Relaxed structures from a DFT study of Co at the Σ9 (221)[1-10] symmetric tilt grain boundary in fcc Cu

They can include metastable forms and reference structures, such as a clean host or a free molecule. Learned potentials proposed many of the starting structures, and made any amorphous part.

A periodic cell (CoCu159, net moment 1.9 μB), relaxed in r2SCAN with the first 24 atoms held:
160
Lattice="5.0567 7.5851 0 -5.0567 7.5851 0 0 0 24.3459" pbc="T T T"
Cu 0 0.867 0.545
Cu -2.528 8.452 0.545
Cu 0 8.452 0.545
Cu 2.528 8.452 0.545
Cu -1.264 2.915 1.049
Cu 1.264 2.915 1.049
Cu -1.264 10.5 1.049
Cu 1.264 10.5 1.049
Cu -2.529 5.087 1.557
Cu 0 5.087 1.557
Cu 2.529 5.087 1.557
Cu 0 12.672 1.557
Cu -3.793 8.88 22.789
Cu -1.264 8.88 22.789
Cu 1.264 8.88 22.789
Cu 3.793 8.88 22.789
Cu -2.529 6.708 23.297
Cu 0 6.707 23.297
Cu 2.529 6.708 23.297
Cu 0 14.293 23.297
Cu -1.264 4.66 23.801
Cu 1.264 4.66 23.801
Cu -1.264 12.245 23.801
Cu 1.264 12.245 23.801
Cu -3.789 7.141 2.217
Cu -1.261 7.14 2.216
Cu 1.268 7.14 2.216
Cu 3.796 7.141 2.217
Cu 0.007 1.673 2.86
Cu -2.521 9.257 2.858
Cu 0.008 9.257 2.858
Cu 2.536 9.258 2.86
Cu -1.256 3.807 3.385
Cu 1.272 3.807 3.385
Cu -1.256 11.392 3.385
Cu 1.272 11.392 3.385
Cu -2.519 5.898 3.988
Cu 0.009 5.898 3.988
Cu 2.538 5.898 3.988
Cu 0.009 13.483 3.987
Cu -3.78 7.988 4.619
Cu -1.251 7.988 4.616
Cu 1.277 7.988 4.619
Cu 3.805 7.989 4.62
Cu 0.014 2.531 5.192
Cu -2.514 10.115 5.189
Cu 0.015 10.115 5.189
Cu 2.543 10.116 5.192
Cu -1.249 4.638 5.774
Cu 1.279 4.639 5.771
Cu -1.249 12.224 5.77
Cu 1.28 12.224 5.771
Cu -2.509 6.726 6.396
Cu 0.018 6.726 6.396
Cu 2.548 6.725 6.398
Cu 0.018 14.31 6.398
Cu -3.774 8.832 6.98
Cu -1.244 8.831 6.977
Cu 1.285 8.831 6.98
Cu 3.812 8.832 6.981
Cu -2.508 10.959 7.544
Cu 0.023 10.959 7.544
Cu 0.022 3.375 7.553
Cu 2.55 10.96 7.553
Cu -1.239 5.467 8.183
Cu 1.287 5.467 8.178
Cu -1.239 13.05 8.18
Cu 1.292 13.053 8.178
Cu -5.031 7.555 8.787
Cu -2.502 7.557 8.787
Cu 0.027 7.557 8.787
Cu 2.556 7.555 8.787
Cu -1.236 2.105 9.312
Cu 1.294 2.105 9.313
Cu -1.236 9.692 9.306
Cu 1.291 9.69 9.313
Cu 2.553 4.222 9.94
Cu 0.039 11.807 9.94
Cu -2.494 4.223 9.955
Cu 0.029 4.223 9.955
Cu -3.76 6.279 10.613
Cu -1.232 6.279 10.616
Cu 1.296 6.278 10.614
Cu 3.825 6.263 10.62
Cu 0.037 0.861 11.121
Cu 2.568 8.445 11.12
Cu -2.485 8.456 11.129
Cu 0.033 8.456 11.13
Cu -1.227 2.907 11.629
Cu 1.299 2.912 11.628
Co -1.228 10.537 11.63
Cu 1.303 10.496 11.628
Cu -2.506 6.705 12.715
Cu 0.024 6.704 12.715
Cu 2.55 6.707 12.718
Cu 0.025 14.292 12.718
Cu -1.241 4.658 13.217
Cu 1.292 4.658 13.222
Cu 1.284 12.243 13.222
Cu -1.241 12.256 13.248
Cu 0.028 2.491 13.734
Cu -2.501 10.072 13.738
Cu 0.028 10.073 13.739
Cu 2.555 10.076 13.733
Cu -3.769 8.018 14.391
Cu -1.241 8.019 14.386
Cu 1.287 8.018 14.392
Cu 3.816 8.02 14.389
Cu -2.507 5.901 15.031
Cu 0.02 5.901 15.031
Cu 2.547 5.907 15.04
Cu 0.023 13.492 15.04
Cu -1.244 3.768 15.558
Cu 1.286 3.768 15.561
Cu -1.244 11.354 15.569
Cu 1.284 11.353 15.561
Cu 0.02 1.676 16.163
Cu -2.509 9.259 16.166
Cu 0.019 9.259 16.166
Cu 2.547 9.262 16.162
Cu -3.774 7.17 16.797
Cu -1.248 7.169 16.793
Cu 1.278 7.17 16.797
Cu 3.809 7.173 16.797
Cu -2.513 5.042 17.365
Cu 0.015 5.043 17.365
Cu 2.543 5.044 17.369
Cu 0.016 12.63 17.369
Cu -1.25 2.934 17.947
Cu 1.279 2.935 17.949
Cu -1.25 10.52 17.95
Cu 1.278 10.52 17.948
Cu 0.012 0.848 18.574
Cu -2.516 8.433 18.575
Cu 0.011 8.433 18.575
Cu 2.54 8.434 18.573
Cu -3.781 6.325 19.157
Cu -1.253 6.325 19.155
Cu 1.274 6.325 19.156
Cu 3.804 6.326 19.157
Cu -2.519 4.198 19.726
Cu 0.01 4.198 19.725
Cu 2.538 4.198 19.727
Cu 0.01 11.783 19.727
Cu -1.258 2.106 20.357
Cu 1.271 2.107 20.358
Cu -1.258 9.692 20.359
Cu 1.271 9.692 20.358
Cu 0.006 0.016 20.962
Cu -2.522 7.601 20.962
Cu 0.006 7.601 20.962
Cu 2.534 7.601 20.962
Cu -1.259 5.466 21.486
Cu 1.269 5.465 21.487
Cu -1.259 13.051 21.487
Cu 1.269 13.05 21.487
Cu 0.002 3.348 22.129
Cu -2.526 10.933 22.13
Cu 0.002 10.933 22.13
Cu 2.531 10.933 22.129

A slab (CoCu159, net moment 1.9 μB), relaxed in r2SCAN with the first 24 atoms held:
160
Lattice="5.0567 7.5851 0 -5.0567 7.5851 0 0 0 36.21" pbc="T T F"
Cu -3.795 8.882 16.549
Cu -1.267 8.882 16.549
Cu 1.262 8.882 16.549
Cu 3.79 8.882 16.549
Cu -2.531 6.708 17.066
Cu -0.002 6.707 17.066
Cu 2.526 6.708 17.066
Cu -0.002 14.293 17.066
Cu -1.267 4.665 17.564
Cu 1.262 4.665 17.564
Cu -1.267 12.25 17.564
Cu 1.262 12.25 17.564
Cu -0.002 0.872 18.65
Cu -2.531 8.457 18.65
Cu -0.002 8.457 18.65
Cu 2.526 8.457 18.65
Cu -1.267 2.915 19.148
Cu 1.262 2.915 19.148
Cu -1.267 10.5 19.148
Cu 1.262 10.5 19.148
Cu -2.531 5.089 19.665
Cu -0.002 5.089 19.665
Cu 2.526 5.089 19.665
Cu -0.002 12.674 19.665
Cu -2.525 6.702 6.48
Cu 0.003 6.702 6.48
Cu 2.532 6.702 6.48
Cu 0.003 14.287 6.48
Cu -1.261 4.63 6.991
Cu 1.268 4.63 6.991
Cu -1.261 12.215 6.991
Cu 1.268 12.215 6.991
Cu 0.003 2.544 7.544
Cu -2.525 10.129 7.544
Cu 0.004 10.129 7.544
Cu 2.532 10.13 7.544
Cu -3.789 8.056 8.107
Cu -1.261 8.056 8.107
Cu 1.268 8.056 8.107
Cu 3.796 8.056 8.107
Cu -2.525 5.918 8.774
Cu 0.004 5.918 8.774
Cu 2.532 5.918 8.774
Cu 0.004 13.504 8.774
Cu -1.261 3.784 9.338
Cu 1.267 3.784 9.338
Cu -1.261 11.369 9.338
Cu 1.267 11.37 9.338
Cu 0.003 1.676 9.927
Cu -2.525 9.261 9.927
Cu 0.003 9.261 9.927
Cu 2.532 9.261 9.927
Cu -3.79 7.175 10.536
Cu -1.262 7.175 10.536
Cu 1.267 7.175 10.536
Cu 3.795 7.175 10.536
Cu -2.527 5.055 11.121
Cu 0.002 5.055 11.121
Cu 2.53 5.055 11.121
Cu 0.001 12.64 11.121
Cu -1.263 2.941 11.71
Cu 1.265 2.941 11.71
Cu -1.263 10.526 11.71
Cu 1.265 10.526 11.71
Cu 0.001 0.848 12.33
Cu -2.528 8.433 12.33
Cu 0.001 8.433 12.33
Cu 2.529 8.433 12.329
Cu -3.791 6.33 12.911
Cu -1.263 6.33 12.911
Cu 1.266 6.33 12.911
Cu 3.794 6.33 12.911
Cu -2.528 4.203 13.486
Cu 0 4.203 13.486
Cu 2.529 4.203 13.486
Cu 0 11.788 13.486
Cu -1.264 2.109 14.117
Cu 1.264 2.109 14.117
Cu -1.264 9.694 14.117
Cu 1.264 9.694 14.117
Cu -0.001 0.018 14.721
Cu -2.529 7.603 14.721
Cu -0.001 7.603 14.721
Cu 2.528 7.603 14.721
Cu -1.265 5.471 15.246
Cu 1.264 5.471 15.246
Cu -1.265 13.056 15.246
Cu 1.263 13.056 15.246
Cu -0.001 3.353 15.889
Cu -2.529 10.938 15.889
Cu -0.001 10.938 15.889
Cu 2.528 10.938 15.889
Cu -3.793 7.145 20.325
Cu -1.265 7.145 20.325
Cu 1.264 7.145 20.325
Cu 3.792 7.145 20.325
Cu -0.001 1.678 20.968
Cu -2.529 9.262 20.968
Cu -0.001 9.263 20.967
Cu 2.528 9.263 20.968
Cu -1.265 3.81 21.493
Cu 1.264 3.81 21.492
Cu -1.265 11.395 21.492
Cu 1.264 11.395 21.493
Cu -2.528 5.901 22.098
Cu 0 5.901 22.098
Cu 2.529 5.901 22.097
Cu 0.001 13.486 22.098
Cu -3.792 7.995 22.728
Cu -1.264 7.995 22.729
Cu 1.264 7.996 22.727
Cu 3.793 7.996 22.727
Cu 0.002 2.538 23.303
Cu -2.527 10.122 23.302
Cu 0.001 10.123 23.303
Cu 2.53 10.123 23.303
Cu -1.264 4.641 23.885
Cu 1.264 4.64 23.883
Cu -1.262 12.225 23.883
Cu 1.265 12.226 23.885
Cu -2.527 6.732 24.504
Cu 0.002 6.734 24.506
Cu 2.53 6.732 24.503
Cu 0 14.319 24.506
Cu -3.79 8.848 25.092
Cu -1.264 8.848 25.092
Cu 1.267 8.847 25.094
Cu 3.793 8.847 25.094
Cu 0.001 3.382 25.678
Cu -2.526 10.967 25.676
Cu 0.003 10.967 25.678
Cu 2.531 10.965 25.681
Cu -1.263 5.469 26.288
Cu 1.265 5.468 26.288
Cu -1.26 13.053 26.288
Cu 1.269 13.054 26.288
Cu -5.051 7.577 26.878
Cu -2.525 7.578 26.876
Cu 0 7.578 26.878
Co 2.531 7.575 26.889
Cu -1.26 2.129 27.445
Cu 1.269 2.129 27.439
Cu -1.262 9.714 27.439
Cu 1.266 9.714 27.445
Cu -2.525 4.266 28.111
Cu 0.002 4.264 28.109
Cu 2.531 4.266 28.106
Cu 0.004 11.85 28.109
Cu -3.788 6.339 28.673
Cu -1.263 6.339 28.673
Cu 1.265 6.337 28.677
Cu 3.797 6.337 28.677
Cu 0.003 0.842 29.222
Cu -2.526 8.427 29.223
Cu 0.003 8.427 29.223
Cu 2.531 8.431 29.233
Cu -1.261 2.917 29.741
Cu 1.268 2.912 29.735
Cu -1.262 10.497 29.735
Cu 1.266 10.502 29.742

A slab (CoCu159, net moment 1.9 μB), relaxed in r2SCAN with the first 24 atoms held:
160
Lattice="5.0567 7.5851 0 -5.0567 7.5851 0 0 0 36.21" pbc="T T F"
Cu -3.795 8.882 16.549
Cu -1.267 8.882 16.549
Cu 1.262 8.882 16.549
Cu 3.79 8.882 16.549
Cu -2.531 6.708 17.066
Cu -0.002 6.707 17.066
Cu 2.526 6.708 17.066
Cu -0.002 14.293 17.066
Cu -1.267 4.665 17.564
Cu 1.262 4.665 17.564
Cu -1.267 12.25 17.564
Cu 1.262 12.25 17.564
Cu -0.002 0.872 18.65
Cu -2.531 8.457 18.65
Cu -0.002 8.457 18.65
Cu 2.526 8.457 18.65
Cu -1.267 2.915 19.148
Cu 1.262 2.915 19.148
Cu -1.267 10.5 19.148
Cu 1.262 10.5 19.148
Cu -2.531 5.089 19.665
Cu -0.002 5.089 19.665
Cu 2.526 5.089 19.665
Cu -0.002 12.674 19.665
Cu -2.525 6.702 6.48
Cu 0.004 6.702 6.48
Cu 2.532 6.702 6.48
Cu 0.003 14.287 6.48
Cu -1.261 4.63 6.991
Cu 1.268 4.63 6.991
Cu -1.261 12.215 6.991
Cu 1.268 12.215 6.991
Cu 0.004 2.544 7.544
Cu -2.525 10.13 7.544
Cu 0.004 10.13 7.544
Cu 2.532 10.13 7.544
Cu -3.789 8.056 8.107
Cu -1.26 8.056 8.107
Cu 1.268 8.056 8.107
Cu 3.796 8.056 8.107
Cu -2.524 5.919 8.774
Cu 0.004 5.919 8.774
Cu 2.532 5.919 8.774
Cu 0.004 13.504 8.774
Cu -1.261 3.784 9.338
Cu 1.268 3.784 9.338
Cu -1.261 11.37 9.338
Cu 1.268 11.37 9.338
Cu 0.004 1.676 9.927
Cu -2.525 9.261 9.927
Cu 0.004 9.261 9.927
Cu 2.532 9.261 9.927
Cu -3.79 7.175 10.536
Cu -1.262 7.175 10.536
Cu 1.267 7.175 10.536
Cu 3.795 7.175 10.536
Cu -2.527 5.055 11.121
Cu 0.002 5.055 11.121
Cu 2.53 5.055 11.121
Cu 0.002 12.64 11.121
Cu -1.263 2.941 11.71
Cu 1.266 2.941 11.71
Cu -1.263 10.526 11.71
Cu 1.265 10.526 11.71
Cu 0.001 0.848 12.33
Cu -2.527 8.433 12.33
Cu 0.001 8.433 12.33
Cu 2.529 8.433 12.33
Cu -3.791 6.33 12.911
Cu -1.263 6.33 12.911
Cu 1.266 6.33 12.911
Cu 3.794 6.33 12.911
Cu -2.528 4.203 13.486
Cu 0 4.203 13.486
Cu 2.529 4.203 13.486
Cu 0.001 11.788 13.486
Cu -1.264 2.109 14.117
Cu 1.265 2.109 14.117
Cu -1.264 9.694 14.117
Cu 1.265 9.694 14.117
Cu 0 0.018 14.721
Cu -2.529 7.603 14.721
Cu 0 7.603 14.721
Cu 2.528 7.603 14.721
Cu -1.265 5.471 15.246
Cu 1.264 5.471 15.246
Cu -1.265 13.056 15.246
Cu 1.263 13.056 15.246
Cu -0.001 3.353 15.89
Cu -2.529 10.938 15.889
Cu -0.001 10.938 15.889
Cu 2.528 10.938 15.889
Cu -3.793 7.144 20.325
Cu -1.265 7.145 20.323
Cu 1.264 7.145 20.325
Cu 3.792 7.145 20.324
Cu -0.001 1.677 20.967
Cu -2.529 9.262 20.967
Cu 0 9.262 20.967
Cu 2.528 9.262 20.968
Cu -1.265 3.809 21.493
Cu 1.263 3.809 21.492
Cu -1.265 11.394 21.492
Cu 1.264 11.394 21.492
Cu -2.528 5.901 22.096
Cu 0 5.901 22.096
Cu 2.529 5.9 22.096
Cu 0 13.485 22.097
Cu -3.792 7.995 22.728
Cu -1.264 7.995 22.728
Cu 1.265 7.995 22.729
Cu 3.793 7.994 22.728
Cu 0.002 2.536 23.304
Cu -2.527 10.122 23.302
Cu 0.002 10.122 23.302
Cu 2.53 10.121 23.304
Cu -1.263 4.639 23.883
Cu 1.265 4.639 23.883
Cu -1.263 12.226 23.884
Cu 1.266 12.225 23.883
Cu -2.527 6.732 24.502
Cu 0.002 6.732 24.502
Cu 2.53 6.732 24.503
Cu 0.001 14.317 24.503
Cu -3.789 8.847 25.095
Cu -1.262 8.847 25.095
Cu 1.264 8.847 25.095
Cu 3.794 8.845 25.092
Cu 0.003 3.381 25.677
Cu -2.524 10.966 25.678
Cu 0.001 10.966 25.678
Cu 2.531 10.966 25.677
Cu -1.261 5.466 26.283
Cu 1.268 5.467 26.286
Cu -1.261 13.051 26.288
Cu 1.268 13.053 26.286
Cu -2.525 7.575 26.877
Cu 0.003 7.575 26.877
Cu 2.532 7.575 26.876
Cu 0.003 15.161 26.876
Cu -1.26 2.125 27.439
Cu 1.266 2.124 27.439
Cu 1.271 9.709 27.44
Co -1.26 9.71 27.466
Cu -2.523 4.265 28.106
Cu 0.002 4.265 28.106
Cu 2.531 4.264 28.108
Cu 0.005 11.85 28.109
Cu -3.79 6.336 28.672
Cu -1.261 6.337 28.668
Cu 1.269 6.336 28.671
Cu 3.796 6.338 28.671
Cu 0 0.835 29.225
Cu -2.529 8.42 29.23
Cu 0.007 8.42 29.23
Cu 2.534 8.42 29.226
Cu -1.261 2.909 29.732
Cu 1.263 2.907 29.729
Cu -1.261 10.498 29.749
Cu 1.272 10.492 29.729

A slab (CoCu159, net moment 1.9 μB), relaxed in r2SCAN with the first 24 atoms held:
160
Lattice="5.0567 7.5851 0 -5.0567 7.5851 0 0 0 36.21" pbc="T T F"
Cu -3.795 8.882 16.549
Cu -1.267 8.882 16.549
Cu 1.262 8.882 16.549
Cu 3.79 8.882 16.549
Cu -2.531 6.708 17.066
Cu -0.002 6.707 17.066
Cu 2.526 6.708 17.066
Cu -0.002 14.293 17.066
Cu -1.267 4.665 17.564
Cu 1.262 4.665 17.564
Cu -1.267 12.25 17.564
Cu 1.262 12.25 17.564
Cu -0.002 0.872 18.65
Cu -2.531 8.457 18.65
Cu -0.002 8.457 18.65
Cu 2.526 8.457 18.65
Cu -1.267 2.915 19.148
Cu 1.262 2.915 19.148
Cu -1.267 10.5 19.148
Cu 1.262 10.5 19.148
Cu -2.531 5.089 19.665
Cu -0.002 5.089 19.665
Cu 2.526 5.089 19.665
Cu -0.002 12.674 19.665
Cu -2.524 6.701 6.48
Cu 0.004 6.701 6.48
Cu 2.532 6.701 6.48
Cu 0.004 14.286 6.48
Cu -1.26 4.629 6.991
Cu 1.268 4.63 6.99
Cu -1.26 12.214 6.99
Cu 1.268 12.215 6.991
Cu 0.004 2.544 7.544
Cu -2.524 10.129 7.543
Cu 0.004 10.129 7.544
Cu 2.533 10.129 7.544
Cu -3.788 8.055 8.107
Cu -1.26 8.055 8.107
Cu 1.269 8.055 8.107
Cu 3.797 8.055 8.107
Cu -2.524 5.918 8.774
Cu 0.004 5.918 8.774
Cu 2.533 5.918 8.774
Cu 0.004 13.503 8.774
Cu -1.26 3.784 9.338
Cu 1.268 3.784 9.338
Cu -1.26 11.369 9.338
Cu 1.268 11.369 9.338
Cu 0.004 1.676 9.927
Cu -2.524 9.261 9.927
Cu 0.004 9.261 9.927
Cu 2.533 9.261 9.927
Cu -3.789 7.174 10.536
Cu -1.261 7.174 10.536
Cu 1.267 7.175 10.536
Cu 3.796 7.174 10.536
Cu -2.526 5.055 11.121
Cu 0.002 5.055 11.121
Cu 2.53 5.055 11.12
Cu 0.002 12.64 11.121
Cu -1.263 2.94 11.71
Cu 1.266 2.94 11.71
Cu -1.263 10.525 11.71
Cu 1.266 10.525 11.71
Cu 0.001 0.848 12.33
Cu -2.527 8.433 12.329
Cu 0.001 8.433 12.33
Cu 2.53 8.433 12.329
Cu -3.791 6.33 12.911
Cu -1.262 6.33 12.911
Cu 1.266 6.33 12.911
Cu 3.794 6.33 12.911
Cu -2.528 4.203 13.486
Cu 0.001 4.203 13.486
Cu 2.529 4.203 13.486
Cu 0.001 11.788 13.486
Cu -1.264 2.108 14.117
Cu 1.265 2.109 14.117
Cu -1.264 9.694 14.117
Cu 1.265 9.694 14.117
Cu 0 0.017 14.721
Cu -2.529 7.603 14.721
Cu 0 7.603 14.721
Cu 2.528 7.602 14.721
Cu -1.265 5.471 15.246
Cu 1.264 5.471 15.246
Cu -1.265 13.056 15.246
Cu 1.264 13.056 15.246
Cu -0.001 3.353 15.889
Cu -2.529 10.938 15.889
Cu -0.001 10.938 15.889
Cu 2.528 10.938 15.889
Cu -3.793 7.145 20.325
Cu -1.265 7.145 20.325
Cu 1.264 7.145 20.325
Cu 3.792 7.145 20.325
Cu -0.001 1.678 20.967
Cu -2.529 9.263 20.967
Cu -0.001 9.263 20.967
Cu 2.528 9.263 20.968
Cu -1.265 3.809 21.493
Cu 1.264 3.809 21.493
Cu -1.264 11.394 21.493
Cu 1.264 11.394 21.493
Cu -2.528 5.901 22.097
Cu 0 5.901 22.097
Cu 2.529 5.9 22.096
Cu 0.001 13.486 22.098
Cu -3.792 7.996 22.728
Cu -1.264 7.996 22.727
Cu 1.265 7.995 22.728
Cu 3.793 7.996 22.728
Cu 0.001 2.537 23.304
Cu -2.527 10.123 23.304
Cu 0.002 10.122 23.304
Cu 2.53 10.122 23.304
Cu -1.263 4.64 23.885
Cu 1.265 4.639 23.884
Cu -1.262 12.224 23.884
Cu 1.265 12.225 23.885
Cu -2.527 6.733 24.503
Cu 0.001 6.734 24.503
Cu 2.53 6.733 24.501
Cu 0.002 14.319 24.503
Cu -3.79 8.847 25.094
Cu -1.263 8.847 25.093
Cu 1.266 8.847 25.093
Cu 3.794 8.847 25.093
Cu 0.004 3.382 25.682
Cu -2.525 10.967 25.682
Cu 0.002 10.967 25.682
Cu 2.531 10.966 25.679
Cu -1.261 5.468 26.287
Cu 1.266 5.47 26.286
Cu -1.259 13.055 26.286
Cu 1.269 13.053 26.287
Cu -2.525 7.574 26.878
Cu 0.003 7.577 26.877
Cu 2.532 7.573 26.876
Cu 0.003 15.162 26.877
Cu -1.263 2.123 27.441
Cu 1.266 2.123 27.444
Cu -1.259 9.708 27.444
Cu 1.27 9.708 27.44
Cu -2.525 4.263 28.106
Cu 0.002 4.263 28.11
Co 2.532 4.255 28.108
Cu 0.004 11.849 28.11
Cu -3.79 6.336 28.675
Cu -1.26 6.336 28.674
Cu 1.268 6.336 28.675
Cu 3.795 6.336 28.675
Cu 0.002 0.837 29.226
Cu -2.526 8.424 29.223
Cu 0.004 8.422 29.226
Cu 2.531 8.424 29.226
Cu -1.261 2.909 29.735
Cu 1.265 2.911 29.746
Cu -1.261 10.497 29.747
Cu 1.267 10.495 29.735

A slab (Cu160), relaxed in r2SCAN with the first 24 atoms held:
160
Lattice="5.0567 7.5851 0 -5.0567 7.5851 0 0 0 36.21" pbc="T T F"
Cu -3.795 8.882 16.549
Cu -1.267 8.882 16.549
Cu 1.262 8.882 16.549
Cu 3.79 8.882 16.549
Cu -2.531 6.708 17.066
Cu -0.002 6.707 17.066
Cu 2.526 6.708 17.066
Cu -0.002 14.293 17.066
Cu -1.267 4.665 17.564
Cu 1.262 4.665 17.564
Cu -1.267 12.25 17.564
Cu 1.262 12.25 17.564
Cu -0.002 0.872 18.65
Cu -2.531 8.457 18.65
Cu -0.002 8.457 18.65
Cu 2.526 8.457 18.65
Cu -1.267 2.915 19.148
Cu 1.262 2.915 19.148
Cu -1.267 10.5 19.148
Cu 1.262 10.5 19.148
Cu -2.531 5.089 19.665
Cu -0.002 5.089 19.665
Cu 2.526 5.089 19.665
Cu -0.002 12.674 19.665
Cu -2.579 6.704 6.48
Cu -0.051 6.704 6.48
Cu 2.478 6.704 6.48
Cu -0.051 14.289 6.48
Cu -1.314 4.632 6.99
Cu 1.214 4.632 6.99
Cu -1.314 12.218 6.99
Cu 1.214 12.217 6.99
Cu -0.048 2.547 7.543
Cu -2.577 10.132 7.543
Cu -0.048 10.132 7.543
Cu 2.48 10.132 7.543
Cu -3.84 8.058 8.107
Cu -1.311 8.058 8.107
Cu 1.217 8.058 8.107
Cu 3.745 8.058 8.107
Cu -2.573 5.921 8.774
Cu -0.045 5.92 8.774
Cu 2.484 5.921 8.774
Cu -0.045 13.506 8.774
Cu -1.307 3.786 9.338
Cu 1.221 3.786 9.338
Cu -1.307 11.371 9.337
Cu 1.221 11.371 9.337
Cu -0.04 1.678 9.927
Cu -2.569 9.263 9.927
Cu -0.04 9.263 9.927
Cu 2.488 9.263 9.927
Cu -3.831 7.177 10.536
Cu -1.303 7.177 10.536
Cu 1.226 7.177 10.536
Cu 3.754 7.177 10.536
Cu -2.565 5.057 11.121
Cu -0.037 5.057 11.121
Cu 2.492 5.057 11.121
Cu -0.037 12.642 11.121
Cu -1.297 2.942 11.71
Cu 1.231 2.942 11.71
Cu -1.297 10.527 11.71
Cu 1.231 10.527 11.71
Cu -0.03 0.849 12.33
Cu -2.559 8.435 12.33
Cu -0.03 8.434 12.33
Cu 2.498 8.434 12.33
Cu -3.819 6.331 12.911
Cu -1.29 6.331 12.911
Cu 1.238 6.331 12.911
Cu 3.766 6.331 12.911
Cu -2.551 4.204 13.486
Cu -0.023 4.204 13.486
Cu 2.506 4.204 13.486
Cu -0.023 11.789 13.486
Cu -1.283 2.11 14.117
Cu 1.246 2.11 14.117
Cu -1.283 9.695 14.117
Cu 1.246 9.695 14.117
Cu -2.544 7.603 14.721
Cu -0.015 7.603 14.721
Cu 2.513 7.603 14.721
Cu 5.041 7.603 14.721
Cu -1.276 5.471 15.246
Cu 1.252 5.471 15.246
Cu -1.276 13.056 15.246
Cu 1.252 13.056 15.246
Cu -0.007 3.353 15.89
Cu -2.536 10.938 15.889
Cu -0.007 10.938 15.89
Cu 2.521 10.938 15.89
Cu -3.794 7.146 20.324
Cu -1.266 7.146 20.324
Cu 1.262 7.146 20.325
Cu 3.791 7.146 20.324
Cu -0.003 1.68 20.968
Cu -2.531 9.265 20.968
Cu -0.003 9.265 20.967
Cu 2.526 9.265 20.968
Cu -1.267 3.813 21.493
Cu 1.261 3.813 21.493
Cu -1.267 11.398 21.493
Cu 1.261 11.398 21.493
Cu -2.531 5.905 22.097
Cu -0.003 5.905 22.097
Cu 2.525 5.905 22.097
Cu -0.003 13.49 22.097
Cu -3.796 8 22.728
Cu -1.268 8 22.728
Cu 1.26 8 22.728
Cu 3.789 8 22.728
Cu -0.004 2.543 23.303
Cu -2.532 10.128 23.303
Cu -0.004 10.128 23.303
Cu 2.525 10.128 23.303
Cu -1.269 4.646 23.884
Cu 1.26 4.646 23.884
Cu -1.269 12.232 23.884
Cu 1.259 12.232 23.884
Cu -2.534 6.74 24.504
Cu -0.005 6.74 24.504
Cu 2.523 6.74 24.504
Cu -0.005 14.325 24.504
Cu -3.798 8.855 25.093
Cu -1.27 8.855 25.094
Cu 1.259 8.855 25.093
Cu 3.787 8.855 25.093
Cu -0.005 3.39 25.678
Cu -2.533 10.975 25.678
Cu -0.005 10.975 25.678
Cu 2.523 10.975 25.678
Cu -1.269 5.477 26.288
Cu 1.26 5.477 26.288
Cu -1.269 13.062 26.288
Cu 1.26 13.062 26.288
Cu -2.533 7.586 26.877
Cu -0.005 7.586 26.877
Cu 2.523 7.586 26.877
Cu 5.052 7.586 26.877
Cu -1.269 2.135 27.44
Cu 1.259 2.135 27.44
Cu -1.269 9.72 27.441
Cu 1.259 9.72 27.44
Cu -2.534 4.273 28.108
Cu -0.006 4.273 28.108
Cu 2.523 4.273 28.107
Cu -0.005 11.858 28.108
Cu -3.798 6.347 28.671
Cu -1.27 6.347 28.672
Cu 1.259 6.347 28.671
Cu 3.787 6.347 28.672
Cu -0.006 0.848 29.224
Cu -2.534 8.433 29.224
Cu -0.006 8.433 29.224
Cu 2.522 8.433 29.224
Cu -1.27 2.919 29.734
Cu 1.258 2.92 29.734
Cu -1.27 10.505 29.734
Cu 1.258 10.505 29.734
